Relaxed structures from a DFT study of Ti on Au's site at the intrinsic stacking fault on (111) in Au (Fm-3m)

They can include metastable forms and reference structures, such as a clean host or a free molecule. Learned potentials proposed many of the starting structures, and made any amorphous part.

A guest at one site (Au131Ti, net moment 1 μB), relaxed in r2SCAN:
132
Lattice="8.7494 -5.0515 0 0 10.1029 0 0 0 26.2413" pbc="T T T"
Au 5.834 -3.368 2.361
Au 1.458 -0.842 2.366
Au 4.372 -0.84 2.358
Au 7.292 -0.843 2.361
Au 0 1.684 2.366
Au 2.917 1.684 2.366
Au 5.832 1.683 2.361
Au 1.458 4.206 2.358
Au 4.373 4.209 2.361
Au 7.294 4.211 2.358
Au 0 6.737 2.361
Au 2.917 6.737 2.361
Au 7.29 -4.208 4.746
Au 5.829 -1.681 4.737
Au 8.748 -1.684 4.746
Au 1.458 0.842 4.747
Au 4.375 0.843 4.746
Au 7.291 0.842 4.741
Au 2.918 3.368 4.746
Au 5.837 3.37 4.737
Au 1.458 5.888 4.737
Au 4.375 5.893 4.741
Au 0.001 8.418 4.746
Au 2.916 8.418 4.746
Au 7.292 -2.526 7.128
Au 0.002 0.001 7.13
Au 2.915 0.001 7.13
Au 5.832 0.001 7.123
Au 8.748 -0.001 7.123
Au 1.458 2.524 7.13
Au 4.374 2.525 7.128
Au 7.293 2.526 7.123
Au 2.917 5.05 7.123
Au 5.834 5.053 7.123
Au 1.458 7.578 7.128
Au 4.373 7.577 7.123
Au 5.837 -3.369 9.509
Au 1.458 -0.815 9.542
Au 4.388 -0.85 9.498
Au 7.295 -0.845 9.509
Au 0.024 1.67 9.542
Au 2.893 1.67 9.542
Au 5.829 1.682 9.509
Au 1.458 4.225 9.498
Au 4.371 4.207 9.509
Au 7.278 4.202 9.498
Au 0.001 6.74 9.509
Au 2.916 6.74 9.509
Au 7.339 -4.216 11.897
Au 5.84 -1.688 11.897
Au 2.898 -1.639 11.897
Ti 1.458 0.842 11.902
Au 4.327 0.835 11.897
Au 7.291 0.842 11.896
Au 0.03 3.329 11.897
Au 2.886 3.329 11.897
Au 5.826 3.364 11.897
Au 1.458 5.901 11.897
Au 4.375 5.893 11.896
Au 0.018 8.464 11.897
Au 5.839 -3.37 14.297
Au 4.39 -0.851 14.311
Au 1.458 -0.812 14.264
Au 7.296 -0.846 14.297
Au 0.025 1.669 14.264
Au 2.891 1.669 14.264
Au 5.827 1.681 14.297
Au 1.458 4.227 14.311
Au 4.369 4.206 14.297
Au 7.276 4.201 14.311
Au 0.001 6.742 14.297
Au 2.916 6.742 14.297
Au 7.292 -4.205 16.692
Au 5.832 -1.683 16.691
Au 8.746 -1.687 16.692
Au 1.458 0.842 16.693
Au 4.374 0.846 16.692
Au 7.291 0.842 16.688
Au 2.92 3.365 16.692
Au 5.834 3.368 16.691
Au 1.458 5.892 16.691
Au 4.375 5.893 16.688
Au 0.004 8.418 16.692
Au 2.912 8.418 16.692
Au 4.38 -2.528 19.075
Au 7.291 -2.526 19.074
Au 2.918 -0.001 19.071
Au 5.837 -0.003 19.075
Au 1.458 2.527 19.071
Au 4.374 2.526 19.074
Au 7.286 2.524 19.075
Au 5.829 5.048 19.075
Au 0.001 5.057 19.075
Au 2.916 5.057 19.075
Au 8.748 5.051 19.071
Au 1.458 7.577 19.074
Au 1.458 -0.843 21.453
Au 4.374 -0.841 21.452
Au 7.295 -0.842 21.458
Au -0.001 1.684 21.453
Au 2.917 1.684 21.453
Au 5.831 1.681 21.458
Au 8.748 1.687 21.458
Au 1.458 4.209 21.452
Au 4.371 4.209 21.458
Au 7.292 4.21 21.452
Au 2.918 6.739 21.458
Au 5.835 6.732 21.458
Au 2.918 -1.682 23.84
Au 5.834 -1.684 23.835
Au 1.458 0.842 23.83
Au 4.374 0.84 23.84
Au 7.291 0.842 23.838
Au 0.003 3.368 23.84
Au 2.914 3.368 23.84
Au 5.832 3.367 23.835
Au 8.748 3.37 23.84
Au 1.458 5.894 23.835
Au 4.375 5.893 23.838
Au 7.292 5.891 23.84
Au 4.375 -2.526 26.22
Au 7.292 -2.526 26.218
Au 0.004 0.002 26.221
Au 2.913 0.002 26.221
Au 5.833 -0.001 26.22
Au 1.458 2.521 26.221
Au 4.374 2.525 26.218
Au 7.29 2.526 26.22
Au 0 5.052 26.22
Au 2.916 5.052 26.22
Au 5.833 5.051 26.22
Au 1.458 7.579 26.218

A guest at one site (Au131Ti, net moment 1 μB), relaxed in r2SCAN:
132
Lattice="8.7494 -5.0515 0 0 10.1029 0 0 0 26.2413" pbc="T T T"
Au 5.833 -3.368 2.355
Au 1.459 -0.842 2.367
Au 4.374 -0.842 2.367
Au 7.288 -0.84 2.354
Au 0 1.684 2.367
Au 2.916 1.684 2.369
Au 5.833 1.684 2.367
Au 1.458 4.209 2.367
Au 4.375 4.209 2.367
Au 7.295 4.212 2.354
Au 0 6.735 2.355
Au 2.916 6.731 2.354
Au 7.289 -4.208 4.74
Au 2.916 -1.683 4.748
Au 5.833 -1.686 4.74
Au 7.293 0.843 4.74
Au 0 3.367 4.748
Au 5.833 3.367 4.748
Au 1.456 5.895 4.74
Au 4.377 5.895 4.74
Au 0 8.417 4.74
Au 1.46 0.843 4.754
Au 4.373 0.843 4.754
Au 2.916 3.365 4.754
Au 4.375 -2.517 7.13
Au 7.298 -2.531 7.13
Au 5.851 -0.011 7.111
Au 7.284 2.521 7.13
Au 0.008 5.048 7.13
Au 5.825 5.048 7.13
Au 8.731 5.041 7.111
Au 2.916 5.073 7.111
Au 1.458 7.586 7.13
Au 2.916 0.027 7.165
Au 1.481 2.512 7.165
Au 4.352 2.512 7.165
Au 5.833 -3.368 9.503
Au 1.481 -0.802 9.506
Au 4.352 -0.802 9.506
Au 7.292 -0.843 9.505
Au 0.046 1.684 9.506
Ti 2.916 1.684 9.509
Au 5.787 1.684 9.506
Au 1.481 4.17 9.506
Au 4.352 4.17 9.506
Au 7.29 4.209 9.505
Au 0 6.735 9.503
Au 2.916 6.737 9.505
Au 7.3 -4.203 11.888
Au 5.822 -1.679 11.888
Au 8.728 -1.672 11.914
Au 7.282 0.849 11.888
Au 1.482 0.856 11.857
Au 4.35 0.856 11.857
Au 2.916 3.34 11.857
Au 5.854 3.38 11.914
Au 1.457 5.882 11.888
Au 4.376 5.882 11.888
Au 0.011 8.424 11.888
Au 2.916 8.395 11.914
Au 5.833 -3.368 14.294
Au 1.457 -0.841 14.3
Au 4.376 -0.841 14.3
Au 7.286 -0.839 14.3
Au 0 1.682 14.3
Au 2.916 1.684 14.293
Au 5.832 1.682 14.3
Au 1.46 4.21 14.3
Au 4.373 4.21 14.3
Au 7.296 4.213 14.3
Au 0 6.735 14.294
Au 2.916 6.729 14.3
Au 5.835 -1.686 16.695
Au 8.746 -1.682 16.689
Au 1.458 0.842 16.688
Au 4.375 0.842 16.688
Au 7.294 0.841 16.695
Au 2.916 3.367 16.688
Au 5.836 3.37 16.689
Au 8.747 3.365 16.695
Au 1.457 5.896 16.695
Au 4.376 5.896 16.695
Au 7.288 5.893 16.695
Au 2.916 8.415 16.689
Au 4.376 -2.522 19.078
Au 7.294 -2.528 19.078
Au 0 0 19.07
Au 2.916 -0.001 19.068
Au 5.833 0 19.07
Au 1.457 2.526 19.068
Au 4.375 2.526 19.068
Au 7.289 2.523 19.078
Au 0.003 5.051 19.078
Au 2.916 5.051 19.07
Au 5.83 5.051 19.078
Au 1.457 7.58 19.078
Au 2.916 1.684 21.446
Au 5.833 -3.368 21.457
Au 1.457 -0.839 21.457
Au 4.376 -0.839 21.457
Au 7.291 -0.842 21.455
Au 0.002 1.682 21.457
Au 5.831 1.682 21.457
Au 1.461 4.209 21.457
Au 4.372 4.209 21.457
Au 7.291 4.21 21.455
Au 0 6.735 21.457
Au 2.916 6.735 21.455
Au 7.291 -4.21 23.839
Au 2.916 -1.682 23.835
Au 5.834 -1.684 23.839
Au 1.463 0.844 23.84
Au 4.37 0.844 23.84
Au 7.291 0.841 23.839
Au 0.002 3.367 23.835
Au 2.916 3.363 23.84
Au 5.831 3.367 23.835
Au 1.459 5.894 23.839
Au 4.374 5.894 23.839
Au -0.001 8.419 23.839
Au 4.374 -2.523 26.219
Au 7.293 -2.527 26.219
Au 0.003 0.002 26.217
Au 2.916 0 26.228
Au 5.83 0.002 26.217
Au 1.458 2.526 26.228
Au 4.375 2.526 26.228
Au 7.289 2.525 26.219
Au 0.002 5.05 26.219
Au 2.916 5.048 26.217
Au 5.831 5.05 26.219
Au 1.459 7.58 26.219

A guest at one site (Au131Ti, net moment 0.9 μB), relaxed in r2SCAN:
132
Lattice="8.7494 -5.0515 0 0 10.1029 0 0 0 26.2413" pbc="T T T"
Au 5.833 -3.368 2.366
Au 1.456 -0.841 2.372
Au 4.377 -0.841 2.358
Au 7.289 -0.841 2.358
Au 0 1.681 2.372
Au 2.916 1.684 2.366
Au 5.833 1.681 2.358
Au 1.46 4.211 2.358
Au 4.373 4.211 2.358
Au 7.293 4.211 2.372
Au 0 6.735 2.366
Au 2.917 6.733 2.358
Au 2.935 -1.695 4.729
Au 5.841 -1.687 4.749
Au 4.368 0.837 4.749
Au 7.29 0.85 4.749
Au 0 3.389 4.729
Au 2.909 3.364 4.749
Au 5.814 3.357 4.729
Au 1.459 5.902 4.749
Au 4.381 5.888 4.749
Au 7.314 -4.223 4.783
Au 1.436 0.829 4.783
Au 0 8.445 4.783
Au 7.314 -2.565 7.124
Au 4.375 -2.526 7.124
Ti 0 0 7.125
Au 2.871 0 7.124
Au 5.833 0 7.123
Au 1.435 2.486 7.124
Au 4.374 2.526 7.124
Au 7.314 2.565 7.124
Au 0 5.052 7.124
Au 2.916 5.051 7.123
Au 5.878 5.051 7.124
Au 1.436 7.617 7.124
Au 5.815 -3.357 9.519
Au 1.436 -0.829 9.465
Au 4.369 -0.837 9.498
Au 7.29 -0.85 9.498
Au 0 1.658 9.465
Au 2.934 1.694 9.519
Au 5.84 1.687 9.498
Au 1.459 4.202 9.498
Au 4.381 4.214 9.498
Au 7.313 4.222 9.465
Au 0 6.715 9.519
Au 2.909 6.738 9.498
Au 7.295 -4.212 11.886
Au 2.916 -1.683 11.889
Au 5.833 -1.682 11.899
Au 1.455 0.84 11.886
Au 4.376 0.841 11.899
Au 7.289 0.842 11.899
Au 0 3.367 11.889
Au 2.916 3.369 11.899
Au 5.834 3.368 11.889
Au 1.46 5.893 11.899
Au 4.373 5.892 11.899
Au 0 8.423 11.886
Au 5.832 -3.367 14.301
Au 1.459 -0.842 14.296
Au 4.377 -0.843 14.303
Au 7.291 -0.84 14.303
Au 0 1.685 14.296
Au 2.917 1.684 14.301
Au 5.831 1.682 14.303
Au 1.459 4.212 14.303
Au 4.373 4.209 14.303
Au 7.29 4.209 14.296
Au 0 6.734 14.301
Au 2.918 6.734 14.303
Au 7.291 -4.209 16.689
Au 2.916 -1.683 16.688
Au 5.836 -1.684 16.697
Au 1.459 0.842 16.689
Au 4.373 0.84 16.697
Au 7.29 0.844 16.697
Au 0 3.367 16.688
Au 2.914 3.367 16.697
Au 5.834 3.368 16.688
Au 1.459 5.896 16.697
Au 4.376 5.891 16.697
Au 0 8.419 16.689
Au 4.375 -2.526 19.073
Au 7.294 -2.526 19.076
Au 0 0 19.065
Au 2.915 -0.003 19.076
Au 5.833 0 19.076
Au 1.455 2.525 19.076
Au 4.375 2.526 19.073
Au 7.29 2.529 19.076
Au 5.835 5.049 19.076
Au 0 5.052 19.073
Au 2.916 5.051 19.076
Au 1.46 7.58 19.076
Au 5.834 -3.368 21.453
Au 1.454 -0.839 21.458
Au 4.375 -0.843 21.457
Au 7.292 -0.841 21.457
Au 0 1.678 21.458
Au 2.915 1.683 21.453
Au 5.832 1.684 21.457
Au 1.458 4.21 21.457
Au 4.375 4.209 21.457
Au 7.296 4.212 21.458
Au 0 6.737 21.453
Au 2.917 6.736 21.457
Au 7.291 -4.21 23.846
Au 2.913 -1.682 23.835
Au 5.835 -1.686 23.837
Au 1.458 0.842 23.846
Au 4.372 0.841 23.837
Au 7.292 0.845 23.837
Au 0 3.364 23.835
Au 2.914 3.366 23.837
Au 5.836 3.37 23.835
Au 1.458 5.896 23.837
Au 4.377 5.892 23.837
Au 0 8.419 23.846
Au 4.371 -2.524 26.213
Au 7.291 -2.526 26.227
Au 0 0 26.229
Au 2.916 0.001 26.227
Au 5.833 0 26.214
Au 1.459 2.525 26.227
Au 4.378 2.528 26.213
Au 7.292 2.525 26.227
Au 0 5.047 26.213
Au 2.916 5.051 26.214
Au 5.833 5.052 26.227
Au 1.458 7.577 26.227

A guest at one site (Au131Ti, net moment 0.9 μB), relaxed in r2SCAN:
132
Lattice="8.7494 -5.0515 0 0 10.1029 0 0 0 26.2413" pbc="T T T"
Au 2.916 0.026 0.02
Au 1.481 2.513 0.02
Au 4.352 2.513 0.02
Au 5.833 -3.368 2.361
Au 1.481 -0.802 2.36
Au 4.352 -0.802 2.36
Au 7.291 -0.842 2.361
Au 0.046 1.684 2.36
Ti 2.916 1.684 2.361
Au 5.787 1.684 2.36
Au 1.481 4.17 2.36
Au 4.352 4.17 2.36
Au 7.291 4.21 2.361
Au 0 6.735 2.361
Au 2.916 6.735 2.361
Au 7.298 -4.205 4.735
Au 5.825 -1.681 4.735
Au 7.284 0.847 4.735
Au 1.481 0.855 4.701
Au 4.352 0.855 4.701
Au 2.916 3.342 4.701
Au 1.457 5.885 4.735
Au 4.376 5.885 4.735
Au 0.008 8.422 4.735
Au 8.731 -1.673 4.755
Au 5.851 3.378 4.755
Au 2.916 8.398 4.755
Au 4.377 -2.527 7.126
Au 7.289 -2.527 7.126
Au 0 0 7.118
Au 2.916 0.003 7.112
Au 5.833 0 7.118
Au 1.461 2.524 7.112
Au 4.372 2.524 7.112
Au 7.293 2.524 7.126
Au 0 5.054 7.126
Au 2.916 5.051 7.118
Au 5.833 5.054 7.126
Au 1.456 7.576 7.126
Au 5.833 -3.368 9.51
Au 1.457 -0.841 9.498
Au 4.376 -0.841 9.498
Au 7.295 -0.844 9.51
Au 0 1.683 9.498
Au 2.916 1.684 9.497
Au 5.833 1.683 9.498
Au 1.459 4.21 9.498
Au 4.374 4.21 9.498
Au 7.287 4.207 9.51
Au 0 6.735 9.51
Au 2.916 6.74 9.51
Au 7.293 -4.209 11.897
Au 2.916 -1.679 11.898
Au 5.832 -1.683 11.897
Au 1.458 0.842 11.889
Au 4.375 0.842 11.889
Au 7.29 0.842 11.897
Au 0.004 3.365 11.898
Au 2.916 3.368 11.889
Au 5.829 3.365 11.898
Au 1.459 5.892 11.897
Au 4.374 5.892 11.897
Au 0.001 8.42 11.897
Au 5.833 -3.368 14.303
Au 1.456 -0.839 14.303
Au 4.377 -0.839 14.303
Au 7.293 -0.843 14.3
Au 0.001 1.681 14.303
Au 2.916 1.684 14.293
Au 5.832 1.681 14.303
Au 1.462 4.21 14.303
Au 4.371 4.21 14.303
Au 7.289 4.208 14.3
Au 0 6.735 14.303
Au 2.916 6.738 14.3
Au 2.916 -1.681 16.691
Au 5.834 -1.683 16.694
Au 1.463 0.845 16.696
Au 4.37 0.845 16.696
Au 7.292 0.841 16.694
Au 0.002 3.366 16.691
Au 2.916 3.362 16.696
Au 5.831 3.366 16.691
Au 8.748 3.368 16.694
Au 1.459 5.894 16.694
Au 4.374 5.894 16.694
Au 7.291 5.892 16.694
Au 4.374 -2.523 19.074
Au 7.294 -2.527 19.074
Au 0.003 0.002 19.072
Au 2.916 0 19.083
Au 5.83 0.002 19.072
Au 1.458 2.526 19.083
Au 4.375 2.526 19.083
Au 7.289 2.525 19.074
Au 0.002 5.05 19.074
Au 2.916 5.048 19.072
Au 5.831 5.05 19.074
Au 1.459 7.58 19.074
Au 7.287 -0.84 21.45
Au 7.295 4.212 21.45
Au 2.916 6.731 21.45
Au 5.833 -3.368 21.451
Au 1.459 -0.842 21.463
Au 4.374 -0.842 21.463
Au 0 1.685 21.463
Au 2.916 1.684 21.465
Au 5.833 1.685 21.463
Au 1.458 4.209 21.463
Au 4.375 4.209 21.463
Au 0 6.735 21.451
Au 7.289 -4.208 23.836
Au 2.916 -1.684 23.844
Au 5.833 -1.686 23.836
Au 7.293 0.843 23.836
Au 0 3.368 23.844
Au 5.833 3.368 23.844
Au 1.456 5.895 23.836
Au 4.377 5.895 23.836
Au 0 8.416 23.836
Au 1.46 0.843 23.85
Au 4.372 0.843 23.85
Au 2.916 3.365 23.85
Au 4.376 -2.517 26.227
Au 7.298 -2.531 26.227
Au 5.852 -0.011 26.207
Au 7.284 2.521 26.227
Au 0.008 5.048 26.227
Au 5.825 5.048 26.227
Au 8.731 5.041 26.207
Au 2.916 5.073 26.207
Au 1.457 7.586 26.227

A guest at one site (Au131Ti, net moment 0.9 μB), relaxed in r2SCAN:
132
Lattice="8.7494 -5.0515 0 0 10.1029 0 0 0 26.2413" pbc="T T T"
Au 1.436 -0.829 2.32
Au 0 1.658 2.32
Au 7.314 4.223 2.32
Au 5.814 -3.357 2.374
Au 7.29 -0.85 2.354
Au 4.368 -0.837 2.354
Au 2.935 1.695 2.374
Au 5.841 1.687 2.354
Au 1.459 4.201 2.354
Au 4.381 4.215 2.354
Au 0 6.714 2.374
Au 2.909 6.739 2.354
Au 7.293 -4.211 4.73
Au 2.916 -1.684 4.736
Au 5.833 -1.681 4.744
Au 1.456 0.841 4.73
Au 4.377 0.841 4.744
Au 7.289 0.841 4.744
Au 0 3.368 4.736
Au 2.916 3.37 4.744
Au 5.833 3.368 4.736
Au 1.461 5.892 4.744
Au 4.372 5.892 4.744
Au 0 8.422 4.73
Au 4.379 -2.528 7.13
Au 7.292 -2.525 7.117
Au 0 0 7.115
Au 2.916 -0.001 7.117
Au 5.833 0 7.129
Au 1.458 2.526 7.117
Au 4.371 2.523 7.13
Au 7.291 2.526 7.117
Au 0 5.056 7.13
Au 2.916 5.051 7.129
Au 5.833 5.051 7.117
Au 1.459 7.578 7.117
Au 5.836 -3.369 9.508
Au 1.458 -0.842 9.497
Au 4.372 -0.841 9.505
Au 7.291 -0.844 9.505
Au 0 1.684 9.497
Au 2.913 1.682 9.508
Au 5.835 1.685 9.505
Au 1.458 4.207 9.505
Au 4.377 4.211 9.505
Au 7.291 4.21 9.497
Au 0 6.739 9.508
Au 2.914 6.737 9.505
Au 7.295 -4.212 11.895
Au 2.915 -1.683 11.898
Au 5.833 -1.684 11.896
Au 1.455 0.84 11.895
Au 4.375 0.842 11.896
Au 7.291 0.842 11.896
Au 0 3.366 11.898
Au 2.917 3.367 11.896
Au 5.834 3.368 11.898
Au 1.458 5.893 11.896
Au 4.375 5.894 11.896
Au 0 8.423 11.895
Au 5.834 -3.368 14.3
Au 1.455 -0.84 14.303
Au 4.375 -0.842 14.302
Au 7.291 -0.842 14.302
Au 0 1.68 14.303
Au 2.915 1.683 14.3
Au 5.833 1.684 14.302
Au 1.458 4.21 14.302
Au 4.375 4.209 14.302
Au 7.295 4.212 14.303
Au 0 6.737 14.3
Au 2.917 6.735 14.302
Au 7.291 -4.21 16.702
Au 2.913 -1.682 16.691
Au 5.835 -1.685 16.694
Au 1.458 0.842 16.702
Au 4.372 0.841 16.694
Au 7.291 0.844 16.694
Au 0 3.364 16.691
Au 2.914 3.366 16.694
Au 5.836 3.369 16.691
Au 1.458 5.896 16.694
Au 4.377 5.892 16.694
Au 0 8.419 16.702
Au 4.371 -2.523 19.069
Au 7.291 -2.526 19.082
Au 0 0 19.084
Au 2.916 0.001 19.082
Au 5.833 0 19.069
Au 1.459 2.525 19.082
Au 4.379 2.528 19.069
Au 7.292 2.525 19.082
Au 0 5.047 19.069
Au 2.916 5.051 19.069
Au 5.833 5.052 19.082
Au 1.458 7.577 19.082
Au 5.833 -3.368 21.462
Au 1.456 -0.841 21.468
Au 4.377 -0.841 21.454
Au 7.289 -0.841 21.454
Au 0 1.681 21.468
Au 2.916 1.684 21.462
Au 5.833 1.681 21.454
Au 1.461 4.211 21.454
Au 4.372 4.211 21.454
Au 7.293 4.211 21.468
Au 0 6.735 21.462
Au 2.916 6.733 21.454
Au 2.935 -1.695 23.825
Au 5.841 -1.687 23.845
Au 4.368 0.837 23.845
Au 7.29 0.85 23.845
Au 0 3.389 23.825
Au 2.909 3.364 23.845
Au 5.814 3.357 23.825
Au 1.459 5.902 23.845
Au 4.381 5.888 23.845
Au 7.314 -4.223 23.879
Au 1.436 0.829 23.879
Au 0 8.445 23.879
Au 7.314 -2.565 26.22
Au 4.375 -2.526 26.22
Ti 0 0 26.22
Au 2.871 0 26.22
Au 5.833 0 26.22
Au 1.435 2.486 26.22
Au 4.375 2.526 26.22
Au 7.314 2.565 26.22
Au 0 5.051 26.22
Au 2.916 5.051 26.22
Au 5.879 5.051 26.22
Au 1.435 7.617 26.22
